Relaxed structures: Fd-3m Ge(111) on P42/nmc HfO2(101)

3 cells of Ge(111) on 2 of HfO2(101), with [11-2] along [010]; the film is strained by +4.4% and +2.9% in the plane and −1.7% along its normal. The learned potential PET-MAD placed the film on the substrate, for up to three pairs of terminations. DFT then relaxed up to 6 Å on each side of the interface, with the rest of the substrate held and the rest of the film rigid, and the same atoms of each slab alone.

The interface (Ge42H3Hf28O56), relaxed in r2SCAN+rVV10:
129
Lattice="-7.1284 0 0 -3.5642 -6.265 0 0 0 57.6" pbc="T T F"
O -5.362 -0.582 7.293
O -1.798 -0.582 7.293
O -7.128 -4.027 7.496
O -3.564 -4.027 7.496
Hf -8.917 -4.963 8.127
Hf -5.352 -4.963 8.127
Hf -7.116 -1.741 8.224
Hf -3.552 -1.741 8.224
O -5.343 -2.621 8.808
O -1.778 -2.621 8.808
O -7.134 -6.151 9.053
O -3.57 -6.151 9.053
O -8.915 -4.756 10.195
O -5.35 -4.756 10.195
O -7.126 -2.003 10.457
O -3.562 -2.003 10.457
Hf -7.127 -5.988 11.097
Hf -3.563 -5.988 11.097
Hf -5.347 -2.885 11.053
Hf -1.783 -2.885 11.053
O -5.346 -0.586 11.68
O -1.782 -0.586 11.68
O -7.128 -4.116 11.947
O -3.564 -4.116 11.947
O -5.346 -2.7 13.137
O -1.782 -2.7 13.137
O -7.129 -6.243 13.421
O -3.564 -6.243 13.421
Hf -7.128 -3.965 14.012
Hf -3.564 -3.965 14.012
Hf -5.346 -0.832 14.012
Hf -1.782 -0.832 14.012
O -8.911 -4.819 14.603
O -5.346 -4.819 14.603
O -7.128 -2.097 14.887
O -3.564 -2.097 14.887
O -5.346 -0.672 16.068
O -1.782 -0.672 16.068
O -7.128 -4.215 16.353
O -3.564 -4.215 16.353
Hf -8.911 -5.069 16.943
Hf -5.346 -5.069 16.943
Hf -7.129 -1.937 16.943
Hf -3.564 -1.937 16.943
O -5.346 -2.791 17.534
O -1.782 -2.791 17.534
O -7.128 -0.069 17.818
O -3.564 -0.069 17.818
O -8.911 -4.909 19
O -5.346 -4.909 19
O -7.128 -2.188 19.284
O -3.564 -2.188 19.284
Hf -7.128 -6.174 19.875
Hf -3.564 -6.174 19.875
Hf -5.346 -3.042 19.875
Hf -1.782 -3.042 19.875
O -5.346 -0.763 20.465
O -1.782 -0.763 20.465
O -7.128 -4.306 20.749
O -3.564 -4.306 20.749
O -5.382 -2.891 21.923
O -1.647 -2.854 21.942
O -3.609 -0.112 22.206
O -7.128 -0.208 22.283
Hf -1.861 -0.99 22.746
Hf -3.639 -4.185 22.817
Hf -7.152 -4.143 22.803
Hf -5.33 -1.037 22.918
O -5.384 -5.048 23.419
O -8.959 -4.916 23.471
O -3.58 -2.314 23.588
O -6.865 -2.357 23.874
O -1.866 -0.965 24.75
O -4.918 -0.705 24.928
O -3.758 -4.251 25.236
O -7.064 -4.53 25.453
Hf -3.563 -2.12 25.711
Hf -5.33 -5.519 25.781
Hf -9.095 -5.155 25.822
Hf -7.141 -2.246 25.859
O -1.802 -3.055 26.222
O -7.081 -0.284 26.335
O -5.332 -2.671 26.774
O -2.833 -0.606 27.006
Ge -9.162 -4.985 28.543
Ge -5.625 -2.792 28.799
Ge -2.286 -0.751 28.847
Ge -4.455 -4.952 29.237
Ge -8.125 -2.883 29.304
Ge -4.616 -0.684 29.595
Ge -4.535 -4.906 31.753
Ge -8.07 -2.802 31.797
Ge -4.551 -0.74 31.993
Ge -6.905 -4.888 32.584
Ge -3.343 -2.837 32.582
Ge -6.95 -0.721 32.605
Ge -6.934 -4.908 35.05
Ge -3.369 -2.82 35.05
Ge -6.934 -0.732 35.05
Ge -9.316 -4.909 35.81
Ge -5.752 -2.82 35.81
Ge -2.188 -0.732 35.81
Ge -9.31 -4.908 38.262
Ge -5.746 -2.82 38.262
Ge -2.181 -0.732 38.262
Ge -4.564 -4.909 39.022
Ge -8.128 -2.82 39.022
Ge -4.564 -0.732 39.022
Ge -4.557 -4.908 41.475
Ge -8.122 -2.82 41.475
Ge -4.557 -0.732 41.475
Ge -6.94 -4.909 42.235
Ge -3.376 -2.82 42.235
Ge -6.94 -0.732 42.235
Ge -6.95 -4.911 44.688
Ge -3.385 -2.822 44.688
Ge -6.95 -0.734 44.688
Ge -9.335 -4.911 45.455
Ge -5.771 -2.822 45.455
Ge -2.207 -0.734 45.455
Ge -9.346 -4.912 47.906
Ge -5.782 -2.823 47.906
Ge -2.217 -0.735 47.906
Ge -4.603 -4.912 48.628
Ge -8.167 -2.824 48.628
Ge -4.603 -0.735 48.628
H -4.611 -4.915 50.173
H -8.175 -2.826 50.173
H -4.611 -0.738 50.173

The strained slab of Fd-3m Ge(111) alone (Ge42H3), relaxed in r2SCAN+rVV10:
45
Lattice="-7.1284 0 0 -3.5642 -6.265 0 0 0 35.84" pbc="T T F"
Ge -9.252 -4.841 6.892
Ge -5.686 -2.752 7.763
Ge -2.123 -0.663 7.758
Ge -4.376 -4.839 8.102
Ge -8.138 -2.857 8.095
Ge -4.573 -0.555 8.098
Ge -4.518 -4.838 10.602
Ge -8.076 -2.743 10.598
Ge -4.514 -0.665 10.601
Ge -6.897 -4.836 11.367
Ge -3.339 -2.744 11.369
Ge -6.904 -0.664 11.37
Ge -6.91 -4.839 13.836
Ge -3.345 -2.75 13.836
Ge -6.91 -0.662 13.836
Ge -9.293 -4.839 14.596
Ge -5.728 -2.751 14.596
Ge -2.164 -0.662 14.596
Ge -9.286 -4.839 17.048
Ge -5.721 -2.75 17.048
Ge -2.157 -0.662 17.048
Ge -4.54 -4.839 17.808
Ge -8.104 -2.751 17.808
Ge -4.54 -0.662 17.808
Ge -4.533 -4.839 20.26
Ge -8.098 -2.75 20.26
Ge -4.533 -0.662 20.26
Ge -6.916 -4.839 21.02
Ge -3.352 -2.751 21.02
Ge -6.916 -0.662 21.02
Ge -6.926 -4.841 23.474
Ge -3.361 -2.753 23.474
Ge -6.926 -0.664 23.474
Ge -9.311 -4.841 24.241
Ge -5.747 -2.753 24.241
Ge -2.183 -0.665 24.241
Ge -9.322 -4.842 26.692
Ge -5.758 -2.754 26.692
Ge -2.193 -0.665 26.692
Ge -4.579 -4.842 27.414
Ge -8.143 -2.754 27.414
Ge -4.579 -0.666 27.414
H -4.587 -4.845 28.958
H -8.151 -2.757 28.958
H -4.587 -0.668 28.958
